Relaxed structures from a DFT study of the Σ21 (111) twist grain boundary in diamond-cubic Si

They can include metastable forms and reference structures, such as a clean host or a free molecule. Learned potentials proposed many of the starting structures, and made any amorphous part.

One form of the boundary (Si140), relaxed in r2SCAN:
140
Lattice="8.8207 5.0926 -0.0001 -8.8207 5.0926 0 2.1035 2.9412 31.7488" pbc="T T T"
Si 2.514 2.925 1.199
Si -1.226 3.62 1.189
Si -5.072 4.382 1.184
Si 5.066 5.819 1.171
Si 1.237 6.563 1.16
Si -2.522 7.249 1.167
Si 0.005 10.182 1.183
Si -3.356 2.947 1.895
Si 6.735 4.332 1.928
Si 2.937 5.126 1.919
Si 0.43 2.162 2.037
Si -0.831 5.802 1.97
Si -4.633 6.559 1.996
Si 1.661 8.718 2.003
Si -3.355 2.975 4.222
Si 6.725 4.326 4.258
Si 2.952 5.141 4.258
Si -0.809 5.796 4.326
Si 0.43 2.149 4.435
Si -4.641 6.556 4.378
Si 1.647 8.698 4.381
Si 4.601 3.696 5.048
Si 7.058 6.531 4.998
Si 0.909 4.358 5.137
Si -2.91 5.14 5.13
Si 3.417 7.315 5.07
Si -6.717 5.745 5.212
Si -0.468 7.948 5.176
Si 6.174 6.295 7.149
Si 4.857 4.314 7.303
Si 4.04 7.351 7.351
Si 1.163 4.366 7.499
Si -2.875 5.416 7.497
Si -0.666 7.679 7.547
Si -6.649 5.475 7.578
Si 3.067 5.461 8.331
Si -2.885 7.658 8.301
Si -4.73 4.363 8.363
Si -0.669 5.449 8.37
Si 1.186 2.272 8.545
Si 0.374 9.423 8.596
Si 7.87 6.309 8.722
Si -4.472 4.347 10.711
Si -0.63 5.183 10.738
Si 3.151 5.746 10.692
Si -3.099 7.937 10.672
Si 1.817 2.218 10.831
Si 7.024 6.547 10.874
Si 0.639 8.821 10.86
Si -2.318 3.684 11.47
Si 5.285 5.057 11.451
Si -4.847 6.555 11.475
Si 2.727 7.947 11.501
Si 1.444 4.397 11.58
Si -1.041 7.321 11.598
Si 0.241 10.939 11.795
Si 5.269 5.093 13.837
Si -2.332 3.678 13.851
Si 1.456 4.391 13.929
Si -4.831 6.564 13.855
Si -1.051 7.302 13.947
Si 2.737 7.978 13.869
Si 0.231 10.936 14.093
Si 3.586 3.657 14.647
Si -0.253 2.966 14.713
Si -2.746 5.846 14.707
Si 1.049 6.565 14.703
Si 4.846 7.276 14.658
Si -1.488 9.472 14.746
Si 2.363 10.161 14.693
Si 3.591 3.654 17.002
Si 1.054 6.561 17.046
Si 4.85 7.28 17.042
Si 2.356 10.161 17.036
Si -0.259 2.966 17.056
Si -2.743 5.85 17.091
Si -1.483 9.47 17.102
Si 1.872 2.19 17.656
Si 3.155 5.824 17.801
Si 0.648 8.736 17.82
Si -0.633 5.149 17.88
Si 6.935 6.562 17.893
Si -3.166 8.033 17.912
Si 4.435 9.448 17.898
Si 1.862 2.188 19.954
Si -0.624 5.179 20.247
Si 3.144 5.805 20.151
Si 0.66 8.73 20.169
Si 6.95 6.571 20.274
Si -3.182 8.069 20.298
Si 4.422 9.443 20.279
Si 1.464 4.305 20.889
Si -4.921 6.579 20.875
Si 0.287 10.908 20.918
Si 2.733 7.943 21.011
Si 6.575 8.779 21.038
Si 5.202 5.189 21.077
Si -1.048 7.381 21.057
Si -5.767 6.817 23.027
Si 1.73 3.703 23.153
Si 0.917 10.855 23.203
Si 4.988 5.469 23.447
Si -0.964 7.665 23.418
Si 2.772 7.677 23.379
Si 6.833 8.763 23.386
Si 2.769 5.447 24.202
Si 8.752 7.651 24.171
Si 4.978 7.71 24.252
Si 0.94 8.761 24.25
Si -1.937 5.776 24.398
Si -2.753 8.812 24.445
Si -4.07 6.831 24.6
Si 8.82 7.382 26.537
Si 2.571 5.178 26.573
Si 5.014 7.986 26.619
Si 1.194 8.768 26.611
Si -1.314 5.811 26.679
Si -2.498 9.43 26.701
Si -4.954 6.595 26.751
Si 1.674 10.978 27.314
Si 0.457 4.428 27.368
Si 6.744 6.571 27.37
Si 2.912 7.331 27.423
Si -0.849 7.985 27.49
Si -4.622 8.801 27.491
Si 5.458 10.151 27.527
Si 0.442 4.409 29.746
Si 1.673 10.964 29.712
Si 6.736 6.567 29.753
Si 2.935 7.324 29.779
Si -0.833 8 29.83
Si -4.632 8.794 29.821
Si 5.46 10.179 29.854
Si -0.411 10.202 30.549
Si 2.098 2.945 30.566
Si 4.626 5.877 30.582
Si 0.867 6.563 30.588
Si -2.963 7.307 30.578
Si 7.176 8.744 30.565
Si 3.329 9.506 30.56

One form of the boundary (Si140), relaxed in r2SCAN:
140
Lattice="8.8207 5.0926 0.0002 -8.8207 5.0926 0.0001 1.0449 -2.5404 31.7997" pbc="T T T"
Si 0.269 6.179 0.33
Si -3.578 6.893 0.342
Si 1.446 2.557 0.398
Si -6.104 4.012 0.403
Si 7.781 4.719 0.379
Si 4.013 5.477 0.425
Si -2.356 3.266 0.467
Si 7.799 4.694 2.712
Si 0.284 6.158 2.656
Si -3.59 6.912 2.676
Si 1.433 2.538 2.754
Si -6.103 4.043 2.791
Si 4.014 5.479 2.805
Si -2.351 3.279 2.865
Si -1.847 5.531 3.424
Si 5.724 3.979 3.479
Si 0.643 8.302 3.511
Si -0.67 1.766 3.569
Si -4.483 2.584 3.638
Si 1.928 4.684 3.562
Si -5.691 6.254 3.59
Si -1.618 6.41 5.58
Si 6.134 3.444 5.735
Si 0.365 7.736 5.79
Si -0.793 1.538 5.929
Si 2.146 4.52 5.929
Si 2.98 1.483 5.973
Si -4.758 2.654 5.99
Si 1.045 2.615 6.802
Si 4.088 3.4 6.752
Si 8.025 4.427 6.751
Si 2.161 6.644 6.816
Si -2.634 2.551 6.955
Si -4.856 4.785 6.995
Si -2.483 4.932 7.145
Si 4.437 3.439 9.129
Si 8.227 4.226 9.106
Si -2.982 2.03 9.234
Si 0.794 2.729 9.169
Si -5.524 4.871 9.247
Si 2.025 6.426 9.172
Si -1.846 5.575 9.298
Si 1.153 0.525 9.924
Si 6.142 4.899 9.93
Si -0.131 7.114 9.865
Si -5.1 2.722 10.045
Si 2.409 4.222 9.992
Si -1.303 3.428 10.08
Si -3.92 6.389 10.059
Si 1.153 0.535 12.321
Si 6.173 4.903 12.326
Si -0.118 7.107 12.28
Si -5.127 2.722 12.403
Si -1.334 3.445 12.426
Si 2.408 4.205 12.369
Si -3.908 6.389 12.413
Si 8.285 4.183 13.111
Si -1.783 5.653 13.134
Si 1.971 6.386 13.142
Si -3.028 1.983 13.166
Si 0.762 2.715 13.167
Si 4.501 3.478 13.18
Si -5.58 4.908 13.161
Si -3.033 1.987 15.513
Si 0.748 2.726 15.519
Si 4.507 3.469 15.534
Si 8.299 4.184 15.482
Si -5.576 4.907 15.515
Si -1.791 5.652 15.486
Si 1.973 6.381 15.502
Si -0.928 1.265 16.298
Si 2.836 1.994 16.313
Si 6.621 2.738 16.285
Si -7.254 3.462 16.318
Si -3.462 4.177 16.266
Si 0.297 4.92 16.28
Si 4.078 5.658 16.287
Si 6.625 2.738 18.638
Si -3.456 4.168 18.62
Si 0.283 4.931 18.632
Si 4.073 5.663 18.634
Si -0.926 1.26 18.658
Si 2.828 1.992 18.666
Si -7.24 3.463 18.689
Si 4.953 1.257 19.387
Si -1.363 3.441 19.431
Si 2.379 4.201 19.374
Si 6.172 4.924 19.397
Si 1.163 0.539 19.519
Si -5.129 2.743 19.473
Si -0.108 7.111 19.479
Si 4.965 1.256 21.741
Si 2.348 4.218 21.72
Si -1.364 3.424 21.808
Si 6.145 4.923 21.755
Si 1.176 0.532 21.934
Si -5.097 2.747 21.87
Si -0.108 7.121 21.876
Si 2.891 2.07 22.502
Si -0.98 1.22 22.628
Si 6.569 2.775 22.553
Si 0.251 4.917 22.631
Si 4.027 5.615 22.566
Si -7.182 3.42 22.694
Si -3.392 4.206 22.671
Si 3.528 2.714 24.655
Si 5.901 2.861 24.805
Si 3.679 5.094 24.845
Si -1.116 1.002 24.984
Si -6.98 3.218 25.049
Si -3.043 4.246 25.047
Si 0 5.031 24.998
Si 5.803 4.992 25.81
Si -1.935 6.163 25.827
Si -1.101 3.125 25.87
Si 1.838 6.107 25.871
Si 0.68 -0.09 26.009
Si -5.089 4.202 26.065
Si 2.663 1.235 26.22
Si 6.736 1.392 28.209
Si -0.883 2.962 28.238
Si 5.528 5.062 28.162
Si 1.715 5.879 28.231
Si 0.402 -0.656 28.289
Si -4.679 3.667 28.321
Si 2.892 2.114 28.376
Si 3.396 4.367 28.935
Si -2.969 2.167 28.995
Si 7.148 3.603 29.009
Si -0.388 5.108 29.046
Si 4.635 0.733 29.124
Si 0.761 1.487 29.143
Si -6.754 2.952 29.088
Si 3.401 4.38 31.333
Si -2.968 2.169 31.375
Si -6.736 2.927 31.421
Si 7.149 3.634 31.397
Si -0.401 5.089 31.402
Si 4.623 0.753 31.458
Si 0.776 1.467 31.469
